Relaxed point defects in PbZrO3 (Amm2)

Each is one defect in a periodic cell, named by the atoms that it adds and removes. Nearby atoms may have rearranged, and its site needn't be the most stable one. Unless it was free, the lattice is the bulk crystal's, which may come from another functional.

One O vacancy (O35Pb12Zr12, charge +2), loosely relaxed in r2SCAN:
59
Lattice="-4.1339 -8.8413 -3.0119 4.1339 -8.8413 3.0119 -4.1339 -2.9471 9.0357" pbc="T T T"
O -4.085 -8.533 -0.751
Zr -2.067 -8.986 -0.329
O -2.055 -7.171 0.681
O -2.149 -13.171 0.928
O -2.02 -4.475 0.972
O -2.156 -10.256 1.109
O 0.014 -5.919 2.293
O -4.155 -11.757 2.366
O 0.014 -11.744 2.392
Zr -2.031 -11.846 2.622
Zr -2.076 -5.923 2.614
Zr 2.117 -5.883 2.646
Zr 2.097 -11.831 2.65
Pb 0.128 -14.791 2.871
Pb -3.88 -9.068 2.941
Pb 3.959 -8.842 2.889
Pb 0.112 -8.799 2.983
Pb -0.124 -3.163 3.011
O -2.19 -16.12 3.941
O 2.198 -10.197 3.89
O -2.063 -7.564 3.851
O 1.934 -7.485 3.893
O -1.956 -4.394 3.927
O -2.168 -13.319 3.964
O -2.236 -10.339 4.037
O -6.133 -10.322 4.103
O 0.01 -14.754 5.332
O 0.028 -8.941 5.298
O -4.153 -14.518 5.381
Zr -6.214 -8.665 5.38
O -4.148 -8.852 5.52
Zr -2.033 -14.724 5.559
Zr -2.076 -8.826 5.649
Zr 2.086 -8.822 5.662
Zr -2.08 -2.889 5.693
Pb -3.966 -11.977 5.761
Pb 0.035 -11.703 5.987
Pb -0.001 -5.886 5.978
Pb -4.026 -5.714 5.96
O -2.133 -13.079 6.844
O -6.256 -12.984 6.876
O 2.027 -10.422 6.932
O -2.102 -4.558 6.884
O -1.795 -10.3 7.048
O -1.856 -7.337 7.032
O -2.232 -16.095 7.074
O -4.183 -11.597 8.283
O -4.112 -5.891 8.315
O 0.003 -11.968 8.381
Zr -2.116 -11.807 8.598
O -4.089 -17.903 8.693
Pb -0.418 -8.845 8.696
Zr -2.064 -5.823 8.692
Pb -3.916 -14.824 9.026
Pb -4.202 -8.894 8.977
O -2.094 -13.435 9.849
O -1.991 -10.234 9.922
O -1.92 -7.446 9.948
O -2.202 -16.261 10.055

One O vacancy (O35Pb12Zr12, charge +1, atomic moments summing to 0.4 μB), loosely relaxed in r2SCAN:
59
Lattice="-4.1339 -8.8413 -3.0119 4.1339 -8.8413 3.0119 -4.1339 -2.9471 9.0357" pbc="T T T"
O -4.108 -8.644 -0.627
Zr -2.047 -8.975 -0.329
O -2.064 -7.202 0.744
O -2.199 -13.154 0.914
O -2.036 -4.51 0.915
O -2.167 -10.277 1.101
O -0.004 -5.953 2.277
O 0.009 -11.773 2.368
O -4.155 -11.729 2.373
Zr -2.021 -11.845 2.633
Zr -2.078 -5.921 2.626
Zr 2.058 -5.863 2.636
Zr 2.099 -11.765 2.658
Pb 0.236 -14.777 2.847
Pb -3.853 -9.042 2.927
Pb -4.08 -14.762 2.987
Pb 0.174 -8.789 2.977
Pb -0.092 -3.083 3.03
O -2.079 -7.557 3.848
O -2.179 -13.345 3.95
O 2.088 -10.224 3.941
O 1.993 -7.453 3.912
O -1.968 -4.378 3.92
O -2.25 -16.138 3.959
O -6.215 -10.293 4.036
O -2.218 -10.332 4.021
O 0.009 -14.754 5.312
O 0.018 -8.892 5.285
O -4.159 -14.551 5.392
Zr -6.169 -8.71 5.435
O -4.129 -8.852 5.476
Zr -2.029 -14.745 5.57
Zr -2.048 -8.825 5.662
Zr 2.101 -8.834 5.656
Zr -2.075 -2.907 5.673
Pb -3.954 -11.958 5.826
Pb 0.029 -11.697 5.973
Pb -4.046 -5.729 5.964
O -6.26 -13.08 6.937
O -2.147 -13.114 6.855
O 1.987 -10.422 6.937
O -2.167 -4.519 6.929
O -1.862 -10.356 6.997
O -1.894 -7.301 6.986
O -2.196 -16.129 7.075
O -4.16 -11.665 8.301
O -4.132 -5.997 8.309
O -4.151 -17.738 8.446
O -0.003 -11.959 8.354
Zr -2.094 -11.798 8.617
Zr -2.079 -5.841 8.67
Pb -4.238 -8.842 8.938
Pb -0.322 -8.822 8.893
Pb -3.999 -20.378 8.96
Pb -3.904 -14.85 8.983
O -2.09 -13.47 9.837
O -2.001 -10.253 9.933
O -2.001 -7.457 9.929
O -2.236 -16.274 10.042

One Zr vacancy (O36Pb12Zr11, charge -4), loosely relaxed in r2SCAN:
59
Lattice="-4.1339 -8.8413 -3.0119 4.1339 -8.8413 3.0119 -4.1339 -2.9471 9.0357" pbc="T T T"
Pb -4.068 -8.8 -2.943
O -4.204 -8.884 -0.562
Pb -3.565 -11.104 -0.26
Pb -0.307 -6.147 -0.122
Pb -0.006 -11.756 0.007
O -2.127 -13.202 0.942
O -1.806 -10.476 1.009
O -2.046 -7.244 1.018
O -1.906 -4.48 0.955
Pb -0.63 -8.806 2.103
O 0.03 -11.994 2.374
O -4.088 -11.499 2.375
O 0.016 -6.119 2.352
Zr 2.036 -5.88 2.615
Zr -2.057 -5.778 2.648
Zr -2.055 -11.882 2.677
Zr 2.057 -11.776 2.677
Pb 0.22 -15.393 2.796
Pb -4.174 -8.712 2.934
O -2.262 -7.478 3.83
O -1.931 -16.123 3.901
O -1.868 -10.266 3.92
O -6.399 -10.236 3.923
O -2.357 -13.352 3.994
O 2.05 -10.285 4.019
O 2.378 -7.386 3.959
O -2.024 -4.319 4
O -4.151 -15.038 5.327
O -4.141 -9.014 5.299
O -0.001 -14.589 5.423
O -0.049 -8.477 5.443
Zr -2.041 -8.932 5.549
Zr -2.054 -14.665 5.603
Zr -6.22 -8.751 5.566
Zr 1.933 -8.844 5.565
Zr -1.953 -2.948 5.634
Pb 0.031 -5.958 5.983
Pb -4.104 -5.902 5.957
Pb 0.11 -11.775 6.052
Pb -4.606 -11.815 6.362
O -2.279 -7.284 6.823
O -1.877 -16.296 6.867
O -6.192 -13.371 6.932
O -6.369 -10.291 6.868
O -1.872 -4.498 6.942
O -2.221 -13.241 7.025
O -1.768 -10.351 6.979
O 1.774 -10.33 6.98
O -4.121 -17.385 8.338
O -4.143 -5.709 8.295
O 0.048 -12.03 8.396
O -4.024 -11.461 8.534
Zr -2.095 -6.052 8.578
Zr -2.013 -11.807 8.67
Pb -0.016 -8.948 8.954
O -1.885 -16.111 9.942
O -2.177 -7.509 9.927
O -2.253 -13.336 9.989
O -1.748 -10.292 10.017

One Pb vacancy (O36Pb11Zr12, charge -2), loosely relaxed in r2SCAN:
59
Lattice="-4.1339 -8.8413 -3.0119 4.1339 -8.8413 3.0119 -4.1339 -2.9471 9.0357" pbc="T T T"
O -4.119 -8.863 -0.436
Zr -2.101 -8.837 -0.449
Pb -4.045 -11.843 -0.046
O -2.158 -13.171 0.863
O -1.963 -10.424 0.889
O -1.977 -7.249 0.881
O -2.192 -4.506 0.867
O -0.005 -11.918 2.305
O -4.137 -11.707 2.284
O 0.005 -5.763 2.266
Zr -2.063 -11.777 2.615
Zr 2.082 -11.727 2.614
Zr -2.04 -5.892 2.62
Zr 2.088 -5.929 2.597
Pb -4.274 -8.886 2.927
Pb 0.156 -14.637 2.964
Pb 0.014 -8.815 3.008
O -2.181 -16.145 3.902
O -2.087 -13.374 3.884
O -6.095 -10.211 3.894
O -2.095 -10.238 3.913
O -1.933 -7.423 3.921
O -2.034 -4.29 3.875
O 1.862 -10.31 4.012
O 1.815 -7.404 3.963
O -4.133 -14.815 5.316
O 0.009 -14.809 5.331
O -4.146 -8.694 5.276
O -0.034 -8.917 5.412
Zr -2.048 -14.703 5.608
Zr -2.08 -8.852 5.626
Zr 2.156 -8.815 5.559
Zr -6.228 -8.909 5.651
Zr -2.082 -2.98 5.658
Pb 0.218 -11.579 5.931
Pb -4.102 -17.497 5.951
Pb -4.143 -6.059 6.011
Pb 0.091 -6.014 5.954
Pb -4.076 -11.835 6.055
O -2.11 -16.323 6.849
O -2.15 -10.396 6.943
O 1.973 -10.373 6.92
O -2.108 -7.285 6.909
O -2.048 -4.515 6.932
O -5.988 -13.237 7.018
O -2.188 -13.221 6.965
O -6.019 -10.34 7.011
O 0.009 -11.781 8.337
O -4.131 -17.62 8.369
O -4.092 -11.767 8.423
O -4.141 -5.968 8.389
Zr -2.026 -11.792 8.675
Zr -2.081 -5.828 8.655
Pb -4.11 -8.954 8.944
Pb -4.156 -14.663 8.957
O -2.005 -16.135 9.904
O -1.992 -7.444 9.907
O -2.128 -13.36 9.961
O -2.141 -10.224 9.954

One interstitial O atom (O37Pb12Zr12, charge -2), loosely relaxed in r2SCAN:
61
Lattice="-4.1339 -8.8413 -3.0119 4.1339 -8.8413 3.0119 -4.1339 -2.9471 9.0357" pbc="T T T"
O -4.144 -8.844 -0.716
Zr -2.088 -8.838 -0.398
Pb -4.137 -11.675 -0.026
O -2.353 -10.462 0.854
O -1.866 -4.673 0.86
O -1.739 -13.254 1.017
O -2.002 -7.443 1.048
O 0.012 -10.926 1.788
O -4.098 -12.033 2.317
O 0.034 -5.87 2.548
Zr -1.823 -11.804 2.609
Zr 1.805 -11.823 2.598
Zr -2.037 -5.894 2.652
Zr 2.108 -5.908 2.674
Pb 3.974 -9.073 2.918
Pb 0.02 -8.703 2.9
Pb 0.077 -14.731 2.99
Pb -4.044 -14.529 2.981
Pb -3.996 -8.896 2.969
O -0.014 -12.497 3.54
O -2.119 -16.142 3.947
O 2.092 -10.26 3.891
O -2.17 -10.249 3.892
O -2.272 -4.325 3.921
O -1.862 -1.557 3.94
O -2.362 -13.371 3.981
O -6.013 -10.273 3.956
O -2.074 -7.466 3.967
O 2.046 -7.49 3.953
O -0.001 -14.802 5.342
O -4.181 -14.762 5.436
O -0.005 -9 5.412
O -4.142 -8.779 5.364
Zr -2.074 -14.752 5.642
Zr -6.208 -8.854 5.644
Zr -2.033 -2.938 5.637
Zr -2.05 -8.818 5.668
Zr 2.052 -8.821 5.656
Pb 0.001 -11.856 5.911
Pb -4.063 -17.694 5.968
Pb -4.111 -11.683 5.97
Pb -4.178 -5.856 6.035
O -2.183 -16.333 6.937
O -6.311 -13.214 6.933
O -2.263 -10.445 6.928
O -2.171 -4.551 6.917
O -1.893 -13.233 6.984
O -5.987 -10.354 7.016
O -2.095 -7.389 7.05
O -4.115 -17.93 8.29
O -4.131 -12.095 8.39
O -4.209 -6.048 8.408
O 0.027 -11.493 8.476
Pb -4.191 -14.591 8.725
Zr -2.028 -11.763 8.668
Zr -2.101 -5.926 8.652
Pb -4.115 -8.648 8.999
O -2.299 -16.117 9.945
O -1.717 -13.313 9.959
O -2.224 -10.297 10.027
O -2.087 -7.483 10.007

One interstitial O atom (O37Pb12Zr12, charge -1, atomic moments summing to 0.9 μB), loosely relaxed in r2SCAN:
61
Lattice="-4.1339 -8.8413 -3.0119 4.1339 -8.8413 3.0119 -4.1339 -2.9471 9.0357" pbc="T T T"
O -4.138 -8.738 -0.692
Zr -2.073 -8.856 -0.379
O -2.381 -10.453 0.883
O -1.869 -4.637 0.864
O -1.702 -13.236 0.985
O -1.992 -7.408 1.019
O 0.002 -10.995 1.9
O -4.114 -12.06 2.305
O 0.029 -5.865 2.519
Zr -1.966 -11.796 2.614
Zr 1.936 -11.813 2.603
Zr -2.056 -5.881 2.63
Zr 2.098 -5.909 2.662
Pb 0.038 -14.762 2.926
Pb 4.018 -9 2.934
Pb -0.02 -8.638 2.941
Pb -0.045 -2.84 2.95
Pb -4.057 -14.618 3.001
Pb -4.05 -8.889 2.981
O -0.011 -12.375 3.394
O -2.15 -16.143 3.943
O -2.33 -13.385 3.95
O -2.256 -10.26 3.921
O 2.211 -10.276 3.919
O -2.028 -7.466 3.944
O -2.278 -4.333 3.932
O -1.864 -1.57 3.932
O -5.98 -10.267 3.955
O 2.004 -7.482 3.957
O -0.005 -14.748 5.283
O -0.006 -9.035 5.374
O -4.14 -8.692 5.383
O -4.174 -14.703 5.451
Zr -2.073 -14.742 5.641
Zr -6.198 -8.86 5.652
Zr -2.06 -8.832 5.672
Zr 2.057 -8.833 5.652
Zr -2.034 -2.949 5.65
Pb -0.008 -11.834 5.993
Pb -4.102 -11.721 5.995
Pb -4.134 -5.853 5.992
O -2.191 -16.314 6.943
O -6.367 -13.216 6.946
O -2.268 -10.442 6.948
O -2.202 -4.542 6.932
O -1.87 -13.217 6.976
O -5.961 -10.359 7.017
O -2.007 -7.371 7.026
O -4.111 -17.934 8.307
O -4.125 -12.128 8.425
O 0.024 -11.507 8.432
O -4.178 -6.137 8.37
Zr -2.052 -11.792 8.69
Zr -2.096 -5.919 8.658
Pb -4.191 -14.759 8.767
Pb 0.039 -8.853 8.981
Pb -4.124 -8.692 8.998
O -2.351 -16.118 9.94
O -1.701 -13.331 9.982
O -2.196 -10.295 10.02
O -2.031 -7.485 10.003

One interstitial Zr atom (O36Pb12Zr13, charge +4), loosely relaxed in r2SCAN:
61
Lattice="-4.1339 -8.8413 -3.0119 4.1339 -8.8413 3.0119 -4.1339 -2.9471 9.0357" pbc="T T T"
O -4.111 -8.933 -0.664
Zr -2.014 -8.887 -0.402
O -2.327 -13.076 0.787
O -2.232 -7.233 0.876
O -2.26 -4.248 1.018
O -1.692 -10.222 1.07
O 0.022 -12.199 2.225
Zr -2.247 -11.716 2.305
O -0.086 -5.783 2.286
Zr 2.22 -11.762 2.43
O -4.181 -11.434 2.417
Pb 0.08 -15.254 2.465
Zr -2.128 -6.003 2.59
Zr 2.016 -5.9 2.607
Pb -4.426 -8.868 2.767
Pb -0.32 -3.257 2.751
Pb 0.041 -9.064 2.89
O -2.066 -13.342 3.837
O 1.881 -10.26 3.901
O -2.273 -7.523 3.901
O -1.804 -16.2 4.003
O -1.38 -10.722 4.023
O -6.321 -10.232 3.98
O 2.271 -7.352 4.024
O -1.888 -4.401 4.034
Zr -0.183 -12.644 4.163
O -4.102 -15.008 5.304
O -4.093 -9.205 5.348
O -0.039 -14.319 5.408
O 0.002 -8.63 5.452
Zr -2.093 -14.775 5.64
Zr -6.141 -8.889 5.608
Zr -2.086 -8.822 5.597
Zr 2.057 -8.839 5.621
Pb -4.004 -6.017 5.786
Zr -2.035 -3.012 5.77
Pb -4.088 -11.869 5.9
Pb -0.009 -6.002 5.916
Pb 0.041 -11.274 6.516
O -2.255 -7.263 6.848
O -5.913 -7.239 6.849
O -1.861 -16.27 6.965
O -5.972 -13.189 6.98
O -2.32 -13.183 6.981
O -6.496 -10.331 7.001
O -1.77 -4.518 7.022
O 1.93 -10.288 7.108
O -1.834 -10.224 7.137
O -4.153 -11.396 8.283
O -4.148 -17.443 8.445
O -4.064 -5.606 8.354
O -0.036 -11.939 8.632
Zr -2.168 -11.835 8.706
Zr -2.031 -5.887 8.663
Pb -4.079 -14.892 8.828
Pb -3.988 -8.964 8.894
Pb -0.095 -8.795 9.025
O -2.075 -7.513 9.866
O -2.458 -13.296 10.04
O -2.134 -10.256 10.033
Pb 0.016 -11.797 11.94

One interstitial Zr atom (O36Pb12Zr13, charge +3, atomic moments summing to 0.7 μB), loosely relaxed in r2SCAN:
61
Lattice="-4.1339 -8.8413 -3.0119 4.1339 -8.8413 3.0119 -4.1339 -2.9471 9.0357" pbc="T T T"
O -4.1 -8.899 -0.783
Zr -2.045 -8.901 -0.381
O -2.252 -13.148 0.853
O -2.344 -7.256 0.875
O -2.19 -4.275 1.046
O -1.812 -10.278 1.089
O -0.053 -5.912 2.221
O 0.035 -12.146 2.344
Zr -2.221 -11.801 2.403
Zr 2.216 -11.783 2.438
Pb 0.038 -15.164 2.47
Zr -2.083 -6.007 2.549
Zr 1.985 -5.905 2.588
O -4.138 -11.542 2.663
Pb -4.477 -8.932 2.654
Pb -0.394 -3.114 2.727
Pb -0.007 -9.112 2.844
O -1.717 -16.174 3.941
O -6.397 -10.253 3.934
O -2.152 -7.516 3.875
O 2.257 -7.426 3.924
O -1.941 -13.276 3.96
O 1.758 -10.386 4
O -1.812 -4.416 4.025
O -1.794 -1.482 3.989
O -1.418 -10.615 4.082
Zr -0.061 -12.531 4.35
O -4.102 -14.963 5.269
O -4.131 -9.137 5.252
O 0.004 -14.261 5.499
Zr -2.143 -8.837 5.504
Zr 2.099 -8.806 5.541
Zr -2.088 -14.745 5.607
Zr -6.158 -8.852 5.568
O 0.021 -8.646 5.562
Zr -2.043 -3.044 5.728
Pb -8.124 -11.704 5.832
Pb -4.027 -5.927 5.751
Pb -0.198 -6.056 5.883
Pb -4.044 -11.779 5.953
Pb 0.004 -10.9 6.655
O -2.192 -7.276 6.811
O -1.892 -16.295 6.883
O -6.378 -10.336 6.95
O -6.016 -13.188 6.979
O -2.217 -10.305 7.033
O -1.834 -4.556 6.977
O -2.362 -13.256 7.057
O -4.075 -5.622 8.317
O -4.145 -17.469 8.449
O -4.18 -11.478 8.433
O -0.048 -12.193 8.717
Zr -2.144 -11.906 8.716
Zr -2.037 -5.86 8.672
Pb -3.886 -9.034 8.787
Pb -4.134 -14.899 8.889
Pb -0.101 -8.724 9.021
O -1.871 -16.041 9.824
O -2.017 -10.211 9.914
O -2.091 -7.482 9.879
O -2.505 -13.262 10.129

One interstitial Pb atom (O36Pb13Zr12, charge +4), loosely relaxed in r2SCAN:
61
Lattice="-4.1339 -8.8413 -3.0119 4.1339 -8.8413 3.0119 -4.1339 -2.9471 9.0357" pbc="T T T"
O -4.058 -9.01 -0.623
Pb -2.606 -11.76 -0.458
Zr -1.983 -8.656 -0.347
O -2.018 -13.258 1.008
O -1.843 -10.344 0.959
O -2.118 -7.204 0.983
O -1.838 -4.423 1.013
O 0.087 -6.046 2.42
Zr 2.126 -11.788 2.475
O -4.057 -11.627 2.495
Pb -1.148 -2.927 2.5
O 0.092 -11.993 2.563
Zr -1.953 -11.766 2.697
Zr 2.188 -6.057 2.673
Zr -1.995 -6.025 2.704
Pb -3.886 -14.572 2.909
Pb 0.101 -14.531 3.008
Pb -3.971 -9.062 2.968
Pb 0.079 -8.918 3.032
O -6.238 -10.161 3.879
O -1.888 -10.146 3.899
O 2.209 -7.585 3.936
O -1.98 -4.33 3.94
O -1.913 -16.054 3.964
O -2.1 -13.3 4.007
O 2.095 -10.356 4.05
O -2.183 -7.415 4.088
O -4.041 -14.838 5.313
O 0.079 -14.518 5.394
O -4.062 -9.111 5.358
O 0.069 -8.719 5.387
Zr -1.953 -14.764 5.648
Zr -6.099 -8.933 5.651
Zr -1.988 -8.83 5.685
Zr 2.147 -8.71 5.701
Zr -1.981 -2.92 5.675
Pb -3.932 -5.854 5.912
Pb -3.98 -17.682 6.02
Pb -8.149 -11.903 6.046
Pb -3.975 -11.765 6.027
Pb -0.223 -11.827 6.025
O -6.264 -10.476 6.941
O -1.955 -10.513 6.882
O 1.981 -10.42 6.917
O -1.947 -4.562 6.879
O -2.079 -16.196 7.092
O -6.044 -13.282 7.056
O -2.186 -13.25 7.069
O -2.23 -7.397 7.085
O -4.05 -17.648 8.386
O 0.04 -11.919 8.408
O -4.069 -11.507 8.402
O -4.046 -5.708 8.402
Zr -1.934 -5.905 8.474
Pb -3.5 -14.832 8.621
Zr -2.01 -11.727 8.717
Pb -3.986 -8.8 9.051
O -1.938 -16.128 9.93
O -1.935 -10.109 9.92
O -2.165 -13.319 9.986
O -2.049 -7.349 10.085

One interstitial Pb atom (O36Pb13Zr12, charge +2), loosely relaxed in r2SCAN:
61
Lattice="-4.1339 -8.8413 -3.0119 4.1339 -8.8413 3.0119 -4.1339 -2.9471 9.0357" pbc="T T T"
O -4.081 -9.02 -0.592
Pb -2 -11.78 -0.359
Zr -2.026 -8.651 -0.326
O -2.188 -7.136 0.912
O -1.737 -4.433 0.979
O -2.163 -13.553 1.305
O -1.953 -10.022 1.301
O 0.059 -6.134 2.393
O 0.041 -12.026 2.536
O -4.093 -11.581 2.528
Zr 2.086 -11.759 2.568
Pb -0.776 -2.898 2.599
Zr 2.129 -6.084 2.706
Zr -2.035 -5.947 2.654
Pb -3.907 -14.6 2.814
Pb 0.106 -14.587 2.821
Zr -2.011 -11.801 2.761
Pb -3.869 -9.057 2.856
Pb -0.096 -8.897 2.947
O -1.927 -16.003 3.846
O 2.247 -7.632 3.898
O -2.119 -7.542 3.889
O -1.887 -10.264 4.044
O -6.39 -10.235 3.981
O -1.94 -4.368 3.966
O -2.281 -13.232 4.132
O 2.111 -10.399 4.1
O 0.066 -14.467 5.321
O -4.074 -14.892 5.446
O -4.079 -9.106 5.353
O 0.038 -8.694 5.372
Zr -1.951 -14.791 5.552
Zr -6.098 -8.939 5.621
Zr -2.026 -8.851 5.683
Zr 2.093 -8.78 5.652
Zr -2.025 -2.889 5.666
Pb -3.892 -5.792 5.946
Pb -8.114 -11.922 6.023
Pb -3.981 -11.882 6.006
Pb -0.124 -11.811 6.01
Pb -4.104 -17.641 6.058
O -6.09 -13.147 6.894
O -2.22 -7.303 6.949
O -1.971 -4.53 6.88
O -1.998 -16.202 7.048
O -2.136 -13.258 7.024
O -1.907 -10.456 6.951
O 1.996 -10.405 6.951
O -6.379 -10.336 7.03
O -4.114 -17.449 8.411
O 0.026 -11.969 8.384
O -4.097 -11.64 8.411
O -4.082 -5.729 8.357
Pb -3.222 -14.815 8.544
Zr -1.967 -5.898 8.491
Zr -2.025 -11.707 8.711
Pb -4.061 -8.68 9.024
O -2.177 -7.456 9.913
O -1.915 -16.142 9.952
O -2.113 -13.312 10.003
O -1.832 -10.204 9.987

One interstitial Pb atom (O36Pb13Zr12, charge +3, atomic moments summing to 0.9 μB), loosely relaxed in r2SCAN:
61
Lattice="-4.1339 -8.8413 -3.0119 4.1339 -8.8413 3.0119 -4.1339 -2.9471 9.0357" pbc="T T T"
O -4.103 -8.965 -0.604
Pb -1.737 -11.797 -0.417
Zr -2.05 -8.654 -0.336
O -2.171 -7.162 0.94
O -1.724 -4.428 1.002
O -1.987 -10.198 1.132
O -2.194 -13.392 1.157
O 0.043 -6.173 2.391
O -4.116 -11.56 2.534
O 0.041 -12.026 2.567
Zr 2.088 -11.767 2.619
Zr -2.038 -11.788 2.737
Zr 2.105 -6.077 2.687
Zr -2.037 -5.943 2.678
Pb -0.633 -2.893 2.68
Pb -3.972 -14.624 2.884
Pb 0.103 -14.572 2.877
Pb -3.954 -9.038 2.94
Pb -0.042 -8.877 2.986
O -1.951 -16.023 3.881
O -6.371 -10.194 3.94
O -1.924 -10.186 3.947
O 2.185 -7.601 3.917
O -2.17 -7.465 3.981
O -1.915 -4.335 3.95
O -2.271 -13.257 4.082
O 2.155 -10.363 4.081
O 0.061 -14.449 5.311
O -4.09 -14.884 5.423
O -4.098 -9.139 5.351
O 0.026 -8.742 5.37
Zr -1.958 -14.775 5.544
Zr -6.131 -8.966 5.637
Zr -2.039 -8.858 5.676
Zr 2.092 -8.78 5.671
Zr -2.034 -2.894 5.669
Pb -3.871 -5.815 5.926
Pb -4.096 -17.647 6.048
Pb -3.992 -11.848 6.021
Pb -0.059 -11.786 5.993
O -1.939 -10.509 6.899
O 2.013 -10.429 6.929
O -1.942 -4.558 6.869
O -2.154 -13.283 7.049
O -6.133 -13.188 6.953
O -6.344 -10.39 7.007
O -2.211 -7.339 6.989
O -1.966 -16.192 7.06
O -4.081 -5.711 8.333
O -4.114 -17.469 8.406
O 0.026 -11.955 8.37
O -4.105 -11.642 8.415
Zr -2.002 -5.901 8.492
Pb -3.077 -14.81 8.56
Zr -2.028 -11.694 8.698
Pb -4.113 -8.716 9.04
Pb -4.071 -3.103 9.053
O -1.89 -16.156 9.963
O -2.105 -13.312 9.999
O -1.848 -10.173 9.963
O -2.208 -7.424 9.981

O in place of one Zr atom (O37Pb12Zr11, charge -2), loosely relaxed in r2SCAN:
60
Lattice="-4.1339 -8.8413 -3.0119 4.1339 -8.8413 3.0119 -4.1339 -2.9471 9.0357" pbc="T T T"
O -4.054 -8.207 -0.62
Pb -0.579 -11.146 -0.402
Pb -4.136 -11.712 -0.056
O -2.926 -8.414 0.339
O -2.276 -7.171 0.612
O -2.282 -10.715 0.922
O -5.76 -10.325 0.944
O -2.232 -4.511 0.971
O -2.108 -13.467 1.099
O -0.05 -6.117 2.181
O -4.146 -12.077 2.462
O 0.025 -11.664 2.534
Zr -2.044 -11.788 2.639
Zr 2.057 -5.917 2.58
Zr -2.105 -5.829 2.615
Zr 2.116 -11.731 2.654
Pb 0.031 -14.414 2.781
Pb -3.927 -14.682 2.898
Pb -4.175 -8.88 2.897
Pb 0.006 -8.652 2.878
O -1.85 -7.528 3.799
O -2.264 -16.176 3.929
O -2.309 -10.269 3.942
O -6.143 -10.197 3.854
O 1.849 -7.548 3.909
O -1.912 -13.401 3.956
O -2.178 -4.368 3.951
O 2.452 -10.34 4.106
O -4.112 -14.599 5.297
O -4.125 -8.553 5.303
O 0.003 -14.989 5.41
O 0.018 -9.148 5.356
Zr -2.053 -14.767 5.623
Zr -2.081 -8.857 5.572
Zr 2.03 -8.861 5.597
Zr -6.222 -8.671 5.629
Zr -2.034 -2.973 5.647
Pb -0.168 -11.824 5.894
Pb -4.217 -11.771 6.04
Pb -4.069 -5.913 6.044
Pb -7.739 -11.748 6.126
O -5.898 -10.364 6.693
O -1.962 -7.282 6.845
O -2.237 -16.307 6.914
O -6.145 -13.312 6.9
O -2.205 -10.398 6.878
O -1.832 -13.209 6.952
O -2.301 -4.443 6.997
O 0.067 -11.489 8.21
O -3.997 -11.83 8.422
O -4.082 -6.134 8.381
O -4.126 -17.922 8.453
Zr -2.037 -6.052 8.599
Zr -1.95 -11.848 8.689
Pb -4.329 -9.409 8.7
Pb 0.073 -8.947 9.02
O -2.033 -10.233 9.879
O -1.791 -13.317 10.035
O -2.082 -16.207 10.121
O -1.844 -7.398 10.085

O in place of one Zr atom (O37Pb12Zr11, charge -1, atomic moments summing to 0.9 μB), loosely relaxed in r2SCAN:
60
Lattice="-4.1339 -8.8413 -3.0119 4.1339 -8.8413 3.0119 -4.1339 -2.9471 9.0357" pbc="T T T"
O -4.032 -8.224 -0.654
Pb -0.55 -11.162 -0.38
Pb -4.129 -11.673 -0.083
O -3.035 -8.395 0.321
O -2.314 -7.295 0.516
O -2.269 -10.687 0.943
O -5.745 -10.324 0.939
O -2.202 -4.539 0.972
O -2.055 -13.466 1.106
O -0.052 -6.152 2.152
O -4.097 -6.185 2.396
O -4.144 -12.102 2.488
O 0.025 -11.739 2.549
Zr 2.074 -5.917 2.606
Zr -2.111 -5.79 2.644
Pb 0.011 -14.293 2.693
Zr -2.077 -11.759 2.665
Zr 2.13 -11.74 2.662
Pb -0.035 -8.624 2.839
Pb -3.903 -14.689 2.893
Pb -4.264 -8.849 2.959
O -6.136 -10.188 3.843
O -1.827 -7.493 3.83
O -2.229 -16.193 3.912
O 1.817 -7.559 3.902
O -1.908 -13.396 3.967
O -2.277 -10.262 3.975
O -2.183 -4.372 3.98
O 2.506 -10.354 4.118
O -4.098 -14.616 5.305
O -4.135 -8.57 5.324
O 0.009 -9.171 5.376
Zr -2.038 -14.77 5.614
Zr 1.987 -8.88 5.58
Zr -2.089 -8.845 5.574
Zr -2.03 -2.966 5.64
Zr -6.245 -8.682 5.654
Pb -0.173 -11.802 5.886
Pb -7.741 -11.822 5.984
Pb -4.084 -5.929 6.034
Pb -4.245 -11.746 6.087
O -5.989 -10.388 6.68
O -1.968 -7.257 6.842
O -2.191 -16.316 6.908
O -6.165 -13.327 6.92
O -2.218 -10.354 6.928
O -1.799 -13.221 6.96
O -2.361 -4.386 7.051
O 0.07 -11.462 8.217
O -4.145 -17.918 8.422
O -3.984 -11.854 8.443
O -4.083 -6.179 8.385
Zr -2.028 -6.048 8.598
Zr -1.943 -11.881 8.683
Pb -4.045 -9.271 8.776
Pb 0.058 -8.946 8.985
O -2.05 -10.221 9.849
O -1.904 -7.446 10.046
O -2.117 -16.178 10.106
O -1.777 -13.309 10.066
